Relaxed surfaces of Ti4Al2Bi (P4/nmm)

Miller indices refer to the conventional cell with roughly a = 4.0 Å, c = 15.2 Å. A slab's termination, or an adsorbate's site, needn't be the most stable one. Unless it was free, the lattice is the bulk crystal's, which may come from another functional.

A (001) slab (4 Al, 2 Bi and 8 Ti atoms), relaxed in PBEsol:
14
Lattice="3.9727 0 0 0 3.9727 0 0 0 27.7039" pbc="T T F"
Bi 0.993 0.993 7.512
Ti 2.98 2.98 7.876
Ti 2.98 0.993 9.84
Ti 0.993 2.98 9.84
Al 2.98 2.98 11.847
Al 0.993 0.993 11.867
Ti 2.98 0.993 13.852
Ti 0.993 2.98 13.852
Al 2.98 2.98 15.837
Al 0.993 0.993 15.856
Ti 2.98 0.993 17.864
Ti 0.993 2.98 17.864
Ti 0.993 0.993 19.828
Bi 2.98 2.98 20.191

A (113) slab (20 Al, 10 Bi and 40 Ti atoms), relaxed in PBEsol:
70
Lattice="5.6183 0 0 2.8092 17.5594 0 0 0 26.1012" pbc="T T F"
Bi 5.618 4.765 7.032
Ti 1.453 2.317 7.878
Ti 4.165 2.317 7.878
Ti 2.809 4.872 7.936
Al 5.618 17.366 7.885
Al 2.809 17.378 7.952
Al 5.618 12.553 8.325
Ti 4.242 15 8.313
Ti 6.995 15 8.313
Bi 2.809 7.702 8.356
Al 2.809 12.53 8.384
Ti 5.618 7.308 8.625
Ti 4.318 10.141 8.662
Ti 6.919 10.141 8.662
Ti 5.618 3.671 9.746
Ti 1.419 0.803 10.179
Ti 4.199 0.803 10.179
Bi 2.809 3.344 10.201
Al 2.809 15.992 10.446
Al 5.618 16 10.47
Ti 4.212 13.578 10.661
Ti 7.025 13.578 10.661
Al 2.809 11.149 10.788
Al 5.618 11.155 10.832
Ti 2.809 6.069 10.927
Ti 1.422 8.71 10.97
Ti 4.196 8.71 10.97
Bi 5.618 6.185 11.112
Bi 5.618 2.035 12.391
Ti 2.809 2.116 12.722
Ti 4.217 17.031 12.677
Ti 7.02 17.031 12.677
Al 2.809 14.615 12.898
Al 5.618 14.603 12.887
Ti 4.214 12.167 13.051
Ti 7.023 12.167 13.051
Al 2.809 9.718 13.203
Al 5.618 9.73 13.214
Ti 5.618 4.658 13.38
Ti 1.401 7.302 13.424
Ti 4.217 7.302 13.424
Bi 2.809 4.738 13.71
Bi 2.809 0.589 14.99
Ti 4.196 15.624 15.131
Ti 7.04 15.624 15.131
Ti 5.618 0.705 15.174
Al 2.809 13.184 15.313
Al 5.618 13.178 15.27
Ti 4.212 10.755 15.44
Ti 7.025 10.755 15.44
Al 5.618 8.334 15.631
Al 2.809 8.341 15.655
Bi 5.618 3.43 15.9
Ti 1.39 5.971 15.922
Ti 4.228 5.971 15.922
Ti 2.809 3.103 16.355
Ti 4.318 14.192 17.44
Ti 6.919 14.192 17.44
Ti 5.618 17.025 17.476
Al 2.809 11.803 17.717
Bi 2.809 16.632 17.745
Ti 4.242 9.333 17.789
Ti 6.995 9.333 17.789
Al 5.618 11.78 17.776
Al 2.809 6.955 18.149
Ti 5.618 1.902 18.165
Ti 1.356 4.457 18.223
Ti 4.262 4.457 18.223
Al 5.618 6.967 18.216
Bi 2.809 2.008 19.069

A (101) slab (20 Al, 10 Bi and 40 Ti atoms), relaxed in PBEsol:
70
Lattice="3.9727 0 0 0 15.909 0 0 0 33.9959" pbc="T T F"
Ti 2.98 11.388 7.348
Al 0.993 13.106 7.834
Bi 2.98 8.732 8.14
Ti 2.98 14.844 8.467
Al 0.993 0.699 8.936
Ti 0.993 10.693 9.188
Bi 0.993 4.504 9.291
Ti 2.98 2.541 9.425
Ti 2.98 6.365 9.534
Al 2.98 12.446 9.81
Ti 0.993 8.031 10.409
Ti 0.993 14.229 10.404
Al 2.98 0.24 10.864
Ti 2.98 9.854 11.028
Ti 0.993 2.176 11.311
Ti 2.98 4.319 11.559
Al 0.993 11.788 11.72
Bi 2.98 7.145 12.334
Ti 2.98 13.742 12.303
Al 0.993 15.67 12.78
Ti 0.993 9.282 13
Ti 2.98 1.736 13.235
Al 2.98 11.245 13.595
Bi 0.993 3.883 13.665
Ti 0.993 13.203 14.153
Ti 0.993 6.674 14.37
Al 2.98 15.194 14.691
Ti 2.98 8.753 14.933
Ti 0.993 1.264 15.14
Al 0.993 10.711 15.492
Ti 2.98 3.412 15.699
Ti 2.98 12.714 16.049
Bi 2.98 6.179 16.355
Al 0.993 14.665 16.588
Ti 0.993 8.264 16.902
Ti 2.98 0.7 17.094
Al 2.98 10.208 17.408
Bi 0.993 2.785 17.641
Ti 0.993 12.16 17.947
Ti 0.993 5.553 18.296
Al 2.98 14.163 18.504
Ti 2.98 7.7 18.856
Ti 0.993 0.211 19.063
Al 0.993 9.679 19.305
Ti 2.98 2.291 19.626
Ti 2.98 11.671 19.843
Bi 2.98 5.082 20.331
Al 0.993 13.629 20.401
Ti 0.993 7.229 20.761
Ti 2.98 15.592 20.996
Al 2.98 9.204 21.215
Bi 0.993 1.819 21.662
Ti 0.993 11.131 21.693
Al 2.98 13.086 22.276
Ti 0.993 4.645 22.437
Ti 2.98 6.789 22.685
Ti 0.993 15.02 22.968
Al 0.993 8.724 23.132
Ti 2.98 0.934 23.587
Ti 2.98 10.645 23.592
Al 0.993 12.428 24.186
Ti 0.993 2.6 24.462
Ti 0.993 6.424 24.571
Bi 2.98 4.461 24.705
Ti 2.98 14.181 24.808
Al 2.98 8.266 25.06
Ti 0.993 10.029 25.529
Bi 0.993 0.232 25.856
Al 2.98 11.767 26.162
Ti 0.993 13.485 26.647

A (100) slab (12 Al, 6 Bi and 24 Ti atoms), relaxed in PBEsol:
42
Lattice="3.9727 0 0 0 15.4049 0 0 0 24.6318" pbc="T T F"
Bi 0.993 9.451 6.794
Ti 2.98 11.549 7.31
Al 0.993 13.61 7.332
Ti 2.98 0.217 7.449
Al 0.993 2.255 7.481
Ti 2.98 4.29 7.605
Ti 0.993 6.669 7.735
Ti 2.98 9.104 8.878
Ti 0.993 11.477 9.158
Al 2.98 13.516 9.251
Ti 0.993 0.143 9.39
Al 2.98 2.172 9.408
Ti 0.993 4.194 9.528
Bi 2.98 6.325 9.634
Bi 0.993 9.268 10.981
Ti 2.98 11.401 11.144
Al 0.993 13.422 11.229
Ti 2.98 0.054 11.346
Al 0.993 2.092 11.427
Ti 2.98 4.085 11.528
Ti 0.993 6.504 11.688
Ti 2.98 8.901 12.943
Ti 0.993 11.32 13.104
Al 2.98 13.313 13.205
Ti 0.993 15.35 13.286
Al 2.98 1.982 13.403
Ti 0.993 4.004 13.488
Bi 2.98 6.137 13.651
Bi 0.993 9.08 14.998
Ti 2.98 11.21 15.104
Al 0.993 13.233 15.224
Ti 2.98 15.262 15.242
Al 0.993 1.889 15.381
Ti 2.98 3.928 15.474
Ti 0.993 6.301 15.754
Ti 2.98 8.736 16.897
Ti 0.993 11.115 17.027
Al 2.98 13.15 17.151
Ti 0.993 15.187 17.183
Al 2.98 1.795 17.3
Ti 0.993 3.856 17.322
Bi 2.98 5.954 17.838

A (100) slab (20 Al, 10 Bi and 40 Ti atoms), relaxed in PBEsol:
70
Lattice="3.9727 0 0 0 15.4049 0 0 0 32.5773" pbc="T T F"
Bi 0.993 9.546 6.859
Ti 2.98 11.641 7.343
Al 0.993 13.706 7.33
Ti 2.98 0.324 7.414
Al 0.993 2.38 7.437
Ti 2.98 4.425 7.576
Ti 0.993 6.759 7.726
Ti 2.98 9.241 8.957
Ti 0.993 11.599 9.191
Al 2.98 13.642 9.242
Ti 0.993 0.272 9.341
Al 2.98 2.297 9.353
Ti 0.993 4.319 9.489
Bi 2.98 6.451 9.626
Bi 0.993 9.429 11.079
Ti 2.98 11.564 11.167
Al 0.993 13.583 11.22
Ti 2.98 0.206 11.293
Al 0.993 2.214 11.381
Ti 2.98 4.183 11.475
Ti 0.993 6.653 11.674
Ti 2.98 8.976 13.046
Ti 0.993 11.538 13.126
Al 2.98 13.508 13.209
Ti 0.993 0.113 13.267
Al 2.98 2.104 13.368
Ti 0.993 4.084 13.441
Bi 2.98 6.19 13.598
Bi 0.993 9.382 15.061
Ti 2.98 11.494 15.15
Al 0.993 13.462 15.202
Ti 2.98 0.041 15.274
Al 0.993 2.029 15.362
Ti 2.98 3.974 15.451
Ti 0.993 6.599 15.602
Ti 2.98 8.806 16.975
Ti 0.993 11.431 17.126
Al 2.98 13.376 17.215
Ti 0.993 15.364 17.303
Al 2.98 1.943 17.375
Ti 0.993 3.911 17.428
Bi 2.98 6.023 17.516
Bi 0.993 9.215 18.979
Ti 2.98 11.321 19.137
Al 0.993 13.3 19.209
Ti 2.98 15.292 19.31
Al 0.993 1.897 19.368
Ti 2.98 3.867 19.452
Ti 0.993 6.429 19.531
Ti 2.98 8.752 20.904
Ti 0.993 11.222 21.102
Al 2.98 13.191 21.196
Ti 0.993 15.199 21.284
Al 2.98 1.822 21.357
Ti 0.993 3.841 21.411
Bi 2.98 5.975 21.498
Bi 0.993 8.954 22.951
Ti 2.98 11.086 23.089
Al 0.993 13.108 23.224
Ti 2.98 15.133 23.236
Al 0.993 1.763 23.336
Ti 2.98 3.806 23.387
Ti 0.993 6.164 23.62
Ti 2.98 8.646 24.851
Ti 0.993 10.98 25.002
Al 2.98 13.025 25.14
Al 2.98 1.699 25.247
Ti 0.993 3.764 25.234
Ti 0.993 15.081 25.163
Bi 2.98 5.859 25.718

A (112) slab (16 Al, 8 Bi and 32 Ti atoms), relaxed in PBEsol with the first 22 atoms held:
56
Lattice="5.6183 0 0 0 16.3975 0 0 0 25.1247" pbc="T T F"
Ti 1.405 1.809 10.582
Ti 4.214 1.809 10.582
Ti 2.809 6.92 10.951
Bi 0 7.303 11.091
Al 0 15.863 11.223
Al 2.809 15.876 11.227
Ti 1.405 13.51 11.86
Ti 4.214 13.51 11.86
Al 2.809 11.144 12.492
Al 0 11.157 12.496
Bi 0 3.319 12.628
Ti 2.809 3.702 12.768
Ti 1.405 8.814 13.137
Ti 4.214 8.814 13.137
Ti 1.405 0.846 13.221
Ti 4.214 0.846 13.221
Ti 0 5.958 13.59
Bi 2.809 6.34 13.73
Al 0 14.914 13.867
Al 2.809 14.901 13.862
Ti 1.405 12.547 14.499
Ti 4.214 12.547 14.499
Bi 0 5.248 6.962
Ti 2.809 5.453 7.714
Ti 1.422 2.885 8.093
Ti 4.196 2.885 8.093
Ti 1.284 10.639 8.051
Ti 4.334 10.639 8.051
Bi 2.809 8.225 8.208
Ti 0 7.894 8.392
Al 0 0.418 8.542
Al 2.809 0.394 8.514
Ti 1.427 14.49 9.261
Ti 4.191 14.49 9.261
Ti 0 4.632 9.847
Al 2.809 12.108 9.825
Al 0 12.137 9.882
Bi 2.809 4.282 10.133
Ti 1.422 9.74 10.502
Ti 4.196 9.74 10.502
Al 0 10.167 15.112
Al 2.809 10.188 15.128
Ti 0 2.66 15.315
Bi 2.809 2.347 15.541
Ti 1.403 7.826 15.79
Ti 4.216 7.826 15.79
Ti 1.301 16.302 15.785
Ti 4.317 16.302 15.785
Ti 2.809 5.111 16.109
Al 2.809 14.012 16.524
Bi 0 5.356 16.584
Al 0 13.994 16.59
Ti 1.385 11.564 17.035
Ti 4.233 11.564 17.035
Al 0 9.293 17.691
Al 2.809 9.27 17.692

A (201) slab (24 Al, 12 Bi and 48 Ti atoms), relaxed in PBEsol:
84
Lattice="3.9727 0 0 0 31.065 0 0 0 26.2133" pbc="T T F"
Bi 2.98 24.701 7.227
Ti 0.993 9.597 7.251
Ti 2.98 11.324 7.787
Ti 0.993 26.729 7.795
Al 0.993 13.198 7.999
Al 2.98 28.73 7.987
Ti 2.98 15.14 8.34
Ti 0.993 30.683 8.298
Al 2.98 1.607 8.493
Al 0.993 17.106 8.533
Bi 0.993 21.217 8.534
Ti 0.993 3.568 8.749
Ti 2.98 19.114 8.802
Ti 2.98 5.614 8.935
Bi 2.98 8.635 9.097
Ti 0.993 24.042 9.19
Ti 0.993 10.854 9.656
Ti 2.98 26.47 9.668
Al 0.993 28.448 9.918
Al 2.98 12.908 9.966
Ti 2.98 30.423 10.235
Ti 0.993 14.883 10.266
Al 0.993 1.372 10.426
Al 2.98 16.91 10.45
Ti 2.98 3.398 10.695
Ti 0.993 18.93 10.682
Ti 2.98 21.167 10.697
Bi 0.993 5.558 10.899
Ti 0.993 8.411 11.23
Bi 2.98 23.997 11.229
Ti 2.98 10.522 11.585
Ti 0.993 26.15 11.575
Al 0.993 12.583 11.886
Al 2.98 28.166 11.88
Ti 2.98 14.655 12.172
Ti 0.993 30.177 12.16
Al 2.98 1.151 12.404
Al 0.993 16.686 12.413
Ti 2.98 18.71 12.638
Ti 0.993 3.164 12.682
Ti 2.98 5.335 12.927
Bi 0.993 20.88 12.851
Ti 0.993 23.698 13.286
Bi 2.98 8.153 13.362
Ti 2.98 25.868 13.532
Ti 0.993 10.323 13.575
Al 2.98 12.347 13.8
Al 0.993 27.881 13.809
Ti 0.993 14.378 14.041
Ti 2.98 29.921 14.053
Al 0.993 0.867 14.333
Al 2.98 16.45 14.327
Ti 2.98 2.883 14.638
Ti 0.993 18.511 14.629
Bi 0.993 5.036 14.985
Ti 2.98 20.622 14.983
Bi 2.98 23.474 15.315
Ti 0.993 7.866 15.517
Ti 2.98 10.103 15.532
Ti 0.993 25.634 15.518
Al 0.993 12.123 15.763
Al 2.98 27.661 15.787
Ti 2.98 14.15 15.947
Ti 0.993 29.675 15.978
Al 0.993 16.124 16.247
Al 2.98 0.584 16.296
Ti 0.993 2.563 16.545
Ti 2.98 18.178 16.557
Ti 2.98 4.991 17.024
Bi 0.993 20.398 17.116
Ti 0.993 23.419 17.278
Ti 0.993 9.919 17.411
Ti 2.98 25.465 17.464
Bi 2.98 7.816 17.679
Al 2.98 11.926 17.68
Al 0.993 27.426 17.72
Ti 0.993 13.893 17.873
Ti 2.98 29.415 17.915
Al 0.993 0.303 18.226
Al 2.98 15.835 18.214
Ti 2.98 2.304 18.418
Ti 0.993 17.709 18.426
Bi 0.993 4.331 18.987
Ti 2.98 19.436 18.962

A (112) slab (32 Al, 16 Bi and 64 Ti atoms), relaxed in PBEsol with the first 44 atoms held:
112
Lattice="5.6183 0 0 0 32.795 0 0 0 25.2564" pbc="T T F"
Bi 2.809 4.282 10.758
Bi 2.809 20.679 10.758
Ti 0 4.665 10.897
Ti 0 21.062 10.897
Ti 1.405 9.776 11.266
Ti 4.214 9.776 11.266
Ti 1.405 26.174 11.266
Ti 4.214 26.174 11.266
Ti 1.405 1.809 11.351
Ti 4.214 1.809 11.351
Ti 1.405 18.206 11.351
Ti 4.214 18.206 11.351
Ti 2.809 6.92 11.72
Ti 2.809 23.318 11.72
Bi 0 7.303 11.86
Bi 0 23.7 11.86
Al 0 15.863 11.991
Al 2.809 15.876 11.996
Al 0 32.261 11.991
Al 2.809 32.274 11.996
Ti 1.405 13.51 12.628
Ti 4.214 13.51 12.628
Ti 1.405 29.907 12.628
Ti 4.214 29.907 12.628
Al 2.809 11.144 13.26
Al 0 11.157 13.265
Al 2.809 27.541 13.26
Al 0 27.554 13.265
Bi 0 3.319 13.397
Bi 0 19.717 13.397
Ti 2.809 3.702 13.536
Ti 2.809 20.1 13.536
Ti 1.405 8.814 13.906
Ti 4.214 8.814 13.906
Ti 1.405 25.211 13.906
Ti 4.214 25.211 13.906
Ti 1.405 0.846 13.99
Ti 4.214 0.846 13.99
Ti 1.405 17.244 13.99
Ti 4.214 17.244 13.99
Ti 0 5.958 14.359
Ti 0 22.355 14.359
Bi 2.809 6.34 14.499
Bi 2.809 22.738 14.499
Ti 1.394 31.765 7.534
Ti 4.224 31.765 7.534
Bi 0 5.246 7.886
Bi 0 21.635 7.878
Al 0 29.428 7.924
Al 2.809 29.417 7.973
Al 2.809 13.04 8.08
Al 0 13.08 8.071
Ti 2.809 5.551 8.426
Ti 2.809 21.942 8.413
Ti 1.312 10.788 8.717
Ti 4.306 10.788 8.717
Ti 1.292 27.118 8.715
Ti 4.326 27.118 8.715
Ti 1.401 2.827 8.79
Ti 4.218 2.827 8.79
Ti 1.4 19.213 8.832
Ti 4.218 19.213 8.832
Bi 2.809 8.315 8.954
Bi 2.809 24.681 8.964
Ti 0 7.918 9.175
Al 2.809 16.804 9.248
Ti 0 24.326 9.172
Al 0 0.473 9.346
Al 2.809 0.452 9.337
Al 0 16.824 9.258
Ti 1.412 14.487 9.991
Ti 4.206 14.487 9.991
Ti 1.406 30.885 10.009
Ti 4.212 30.885 10.009
Al 2.809 12.12 10.628
Al 0 28.525 10.648
Al 2.809 28.502 10.608
Al 0 12.139 10.664
Al 0 14.893 14.609
Al 2.809 14.915 14.648
Al 0 31.278 14.592
Al 2.809 31.298 14.629
Ti 1.406 12.532 15.247
Ti 4.212 12.532 15.247
Ti 1.412 28.931 15.265
Ti 4.206 28.931 15.265
Al 0 10.149 15.911
Al 2.809 10.17 15.919
Al 0 26.594 15.998
Al 2.809 26.614 16.008
Ti 0 2.705 16.082
Ti 0 19.092 16.085
Bi 2.809 2.308 16.302
Bi 2.809 18.737 16.292
Ti 1.4 24.205 16.425
Ti 4.218 24.205 16.425
Ti 1.401 7.795 16.467
Ti 4.218 7.795 16.467
Ti 1.292 16.299 16.542
Ti 4.326 16.299 16.542
Ti 1.312 32.63 16.539
Ti 4.306 32.63 16.539
Ti 2.809 5.071 16.83
Ti 2.809 21.475 16.843
Al 0 30.338 17.185
Al 2.809 30.378 17.177
Al 0 13.99 17.333
Al 2.809 14 17.284
Bi 0 5.377 17.37
Bi 0 21.782 17.379
Ti 1.394 11.653 17.723
Ti 4.224 11.653 17.723

A (213) slab (28 Al, 14 Bi and 56 Ti atoms), relaxed in PBEsol with the first 36 atoms held:
98
Lattice="8.8833 0 0 -1.7767 16.301 0 0 0 26.3986" pbc="T T F"
Ti 3.997 3.34 11.101
Al 2.221 5.514 11.289
Bi 1.332 13.301 11.414
Ti 0.444 7.677 11.48
Bi 7.551 9.971 11.626
Ti -0.444 15.595 11.561
Al 8.439 1.457 11.752
Ti 6.662 3.631 11.94
Al 4.886 5.817 12.124
Ti 3.109 7.968 12.32
Ti 1.332 10.647 12.333
Ti 3.997 13.206 12.387
Ti 2.221 15.885 12.4
Al 2.221 1.735 12.596
Ti 0.444 3.921 12.78
Al 7.551 6.095 12.968
Bi 6.662 13.882 13.093
Ti 5.774 8.258 13.159
Ti 4.886 16.176 13.24
Bi 3.997 10.552 13.305
Al 4.886 2.038 13.431
Ti 3.109 4.212 13.619
Al 1.332 6.398 13.803
Ti -0.444 8.549 13.999
Ti 6.662 11.228 14.012
Ti 0.444 0.165 14.079
Ti 0.444 13.787 14.066
Al 7.551 2.316 14.275
Ti 5.774 4.502 14.459
Al 3.997 6.675 14.647
Ti 2.221 8.839 14.838
Bi 3.109 14.463 14.772
Ti 3.109 0.456 14.919
Bi 0.444 11.133 14.984
Al 1.332 2.619 15.11
Ti -0.444 4.793 15.298
Bi -0.009 12.244 7.443
Al 3.986 0.085 7.635
Ti 3.902 14.106 7.639
Ti 2.203 2.209 7.922
Ti 6.297 11.485 7.924
Al 0.425 4.44 8.018
Bi 5.741 8.733 8.053
Al 6.681 0.29 8.322
Ti 6.674 14.276 8.298
Ti 7.64 6.637 8.356
Ti 4.869 2.439 8.641
Al 3.122 4.68 8.718
Ti 1.277 6.807 9.006
Ti -0.53 9.682 9.001
Ti 0.503 14.685 9.012
Ti 2.209 12.178 9.097
Al 0.461 0.521 9.173
Ti 7.577 2.727 9.407
Al 5.809 4.933 9.546
Bi 2.239 9.399 9.747
Ti 4.054 7.087 9.795
Bi 4.862 12.694 9.868
Ti 3.118 15.025 9.935
Al 3.1 0.866 10.086
Ti -1.189 12.486 10.197
Ti 1.324 3.023 10.277
Al -0.446 5.219 10.485
Ti 4.92 9.993 10.57
Ti 6.632 7.4 10.653
Ti 5.796 15.308 10.711
Al 5.795 1.165 10.914
Al 6.642 6.968 15.485
Ti 5.804 0.733 15.746
Ti 4.864 9.126 15.688
Ti 5.74 14.441 15.829
Al 4 2.914 15.914
Ti 2.23 5.11 16.121
Ti 2.965 11.947 16.202
Al 0.454 7.267 16.312
Ti 7.542 9.409 16.464
Bi 5.798 11.74 16.53
Ti 8.383 1.046 16.604
Bi -0.462 15.034 16.651
Al 6.628 3.199 16.853
Ti 4.859 5.406 16.992
Al 3.093 7.611 17.226
Ti -0.432 12.256 17.302
Ti 2.276 1.326 17.393
Ti 1.274 9.749 17.387
Ti 2.307 14.752 17.397
Al 0.431 3.453 17.68
Ti 7.567 5.694 17.757
Ti 4.796 1.496 18.043
Al 5.755 7.843 18.076
Ti 3.986 10.158 18.1
Bi 4.919 15.7 18.346
Al 3.128 3.693 18.381
Ti 1.35 5.924 18.476
Ti 4.363 12.949 18.475
Al -0.433 8.048 18.764
Ti 6.758 10.328 18.759
Bi 1.786 12.19 18.956

A (301) slab (32 Al, 16 Bi and 64 Ti atoms), relaxed in PBEsol with the first 44 atoms held:
112
Lattice="3.9727 0 0 0 46.3853 0 0 0 26.1204" pbc="T T F"
Ti 0.993 3.364 11.092
Ti 2.98 26.312 11.071
Al 0.993 28.272 11.239
Ti 2.98 5.883 11.308
Ti 2.98 30.271 11.411
Bi 2.98 8.681 11.549
Al 0.993 32.256 11.582
Ti 0.993 10.793 11.73
Ti 2.98 34.231 11.751
Al 2.98 12.768 11.9
Bi 0.993 36.344 11.933
Ti 0.993 14.753 12.071
Al 2.98 16.752 12.242
Ti 0.993 39.142 12.173
Ti 0.993 18.713 12.411
Ti 2.98 41.66 12.39
Ti 2.98 21.231 12.628
Al 0.993 43.621 12.559
Ti 2.98 45.62 12.73
Al 0.993 1.22 12.901
Bi 2.98 24.029 12.868
Ti 0.993 26.141 13.05
Ti 2.98 3.194 13.071
Al 2.98 28.116 13.219
Bi 0.993 5.307 13.252
Ti 0.993 30.101 13.39
Ti 0.993 8.105 13.493
Al 2.98 32.1 13.562
Ti 2.98 10.623 13.709
Ti 0.993 34.061 13.73
Al 0.993 12.584 13.878
Ti 2.98 36.579 13.947
Ti 2.98 14.583 14.05
Al 0.993 16.568 14.22
Bi 2.98 39.377 14.187
Ti 2.98 18.543 14.39
Ti 0.993 41.49 14.369
Al 2.98 43.465 14.539
Bi 0.993 20.655 14.572
Ti 0.993 45.45 14.709
Ti 0.993 23.453 14.812
Al 2.98 1.063 14.881
Ti 0.993 3.024 15.05
Ti 2.98 25.971 15.029
Bi 2.98 9.468 7.1
Ti 0.993 11.483 7.676
Al 2.98 13.326 7.942
Ti 0.993 15.192 8.183
Al 2.98 17.177 8.307
Ti 0.993 19.174 8.542
Ti 2.98 42.04 8.623
Bi 2.98 24.351 8.65
Al 0.993 43.928 8.665
Ti 2.98 21.423 8.804
Ti 2.98 7.343 8.859
Ti 2.98 45.918 8.86
Al 0.993 1.49 8.979
Bi 0.993 5.465 9.058
Ti 2.98 3.448 9.201
Ti 0.993 26.424 9.212
Al 2.98 28.451 9.29
Ti 0.993 9.121 9.404
Ti 0.993 30.423 9.491
Al 2.98 32.425 9.605
Ti 2.98 11.03 9.653
Ti 0.993 34.4 9.807
Al 0.993 13.007 9.906
Ti 2.98 36.578 10.021
Bi 2.98 39.564 10.022
Ti 2.98 14.992 10.14
Al 0.993 16.976 10.24
Ti 2.98 18.974 10.474
Ti 0.993 41.77 10.498
Al 2.98 43.794 10.596
Bi 0.993 21.1 10.673
Ti 0.993 23.942 10.764
Ti 0.993 45.77 10.803
Al 2.98 1.376 10.916
Al 0.993 27.96 15.205
Ti 2.98 29.951 15.317
Ti 2.98 5.393 15.356
Bi 2.98 8.236 15.447
Al 0.993 31.927 15.524
Ti 0.993 10.362 15.647
Ti 2.98 33.951 15.622
Al 2.98 12.36 15.881
Ti 0.993 14.344 15.981
Bi 0.993 36.156 16.099
Ti 0.993 39.143 16.099
Al 2.98 16.328 16.214
Ti 2.98 41.321 16.314
Ti 0.993 18.305 16.467
Al 0.993 43.296 16.516
Ti 2.98 45.298 16.629
Ti 2.98 20.214 16.716
Al 0.993 0.885 16.83
Ti 2.98 2.911 16.908
Ti 0.993 25.888 16.92
Bi 2.98 23.871 17.062
Al 2.98 27.845 17.142
Ti 0.993 7.913 17.317
Ti 0.993 21.993 17.262
Ti 0.993 29.803 17.26
Bi 0.993 4.985 17.47
Al 2.98 31.793 17.456
Ti 0.993 33.681 17.497
Ti 2.98 10.162 17.578
Al 0.993 12.158 17.813
Ti 2.98 14.144 17.937
Al 0.993 16.01 18.178
Ti 2.98 17.852 18.444
Bi 0.993 19.868 19.021

A (223) slab (32 Al, 16 Bi and 64 Ti atoms), relaxed in PBEsol with the first 44 atoms held:
112
Lattice="5.6183 0 0 2.8092 31.9417 0 0 0 25.2853" pbc="T T F"
Al 2.809 16.424 10.589
Al 5.618 16.41 10.585
Al 2.809 28.153 10.885
Al 5.618 28.167 10.889
Ti 1.405 2.351 11.108
Ti 4.214 2.351 11.108
Ti 2.809 7.476 11.054
Bi 5.618 7.869 11.161
Ti 1.405 14.118 11.414
Ti 4.214 14.118 11.414
Bi 5.618 20.367 11.668
Ti 4.214 25.885 11.721
Ti 7.023 25.885 11.721
Ti 2.809 20.76 11.775
Al 2.809 0.082 11.944
Al 5.618 0.069 11.94
Al 2.809 11.812 12.24
Al 5.618 11.826 12.244
Ti 5.618 23.076 12.409
Ti 4.214 17.952 12.463
Ti 7.023 17.952 12.463
Bi 2.809 23.469 12.516
Ti 4.214 29.718 12.769
Ti 7.023 29.718 12.769
Bi 5.618 4.026 13.022
Ti 2.809 4.419 13.13
Ti 1.405 9.543 13.075
Ti 4.214 9.543 13.075
Al 2.809 15.669 13.295
Al 5.618 15.683 13.299
Al 2.809 27.426 13.598
Al 5.618 27.412 13.595
Ti 1.405 1.61 13.818
Ti 4.214 1.61 13.818
Ti 5.618 6.735 13.763
Bi 2.809 7.127 13.871
Ti 1.405 13.377 14.124
Ti 4.214 13.377 14.124
Bi 2.809 19.626 14.377
Ti 4.214 25.143 14.43
Ti 7.023 25.143 14.43
Ti 5.618 20.019 14.485
Al 5.618 31.269 14.65
Al 2.809 31.283 14.653
Bi 5.618 5.488 7.212
Ti 4.204 31.145 7.538
Ti 7.033 31.145 7.538
Ti 2.809 5.744 7.934
Ti 1.284 10.947 7.856
Ti 4.334 10.947 7.856
Al 2.809 17.084 7.961
Al 5.618 17.112 7.96
Al 2.809 28.848 8.116
Bi 2.809 8.553 8.212
Al 5.618 28.848 8.174
Ti 5.618 8.231 8.422
Ti 1.412 3.217 8.496
Ti 4.206 3.217 8.496
Bi 2.809 21.111 8.743
Ti 1.415 14.869 8.765
Ti 4.203 14.869 8.765
Ti 4.11 26.616 9.095
Ti 7.126 26.616 9.095
Al 2.809 0.845 9.205
Al 5.618 0.868 9.208
Ti 5.618 21.402 9.2
Al 2.809 12.542 9.508
Bi 5.618 24.2 9.526
Al 5.618 12.573 9.568
Ti 4.21 18.712 9.731
Ti 7.026 18.712 9.731
Ti 2.809 23.901 9.786
Ti 5.618 5.11 10.145
Ti 4.213 30.48 10.076
Ti 7.024 30.48 10.076
Bi 2.809 4.773 10.44
Ti 1.422 10.244 10.376
Ti 4.196 10.244 10.376
Al 2.809 11.078 14.963
Al 5.618 11.06 14.954
Bi 5.618 22.714 15.085
Ti 4.231 17.248 15.162
Ti 7.006 17.248 15.162
Ti 2.809 22.377 15.388
Ti 4.219 28.964 15.487
Ti 7.018 28.964 15.487
Ti 5.618 3.598 15.749
Ti 1.4 8.775 15.811
Ti 4.218 8.775 15.811
Bi 2.809 3.265 16.02
Al 2.809 14.919 15.97
Al 5.618 14.95 16.03
Ti 2.809 6.069 16.327
Al 2.809 26.681 16.396
Al 5.618 26.703 16.391
Ti 1.319 0.823 16.46
Ti 4.299 0.823 16.46
Bi 5.618 6.375 16.79
Ti 1.394 12.624 16.774
Ti 4.225 12.624 16.774
Ti 4.221 24.271 16.998
Ti 7.015 24.271 16.998
Ti 2.809 19.252 17.116
Bi 5.618 18.937 17.326
Al 2.809 30.531 17.289
Al 5.618 30.565 17.27
Al 2.809 10.379 17.583
Al 5.618 10.406 17.581
Ti 5.618 21.734 17.591
Ti 1.525 16.544 17.682
Ti 4.093 16.544 17.682
Bi 2.809 22.008 18.315
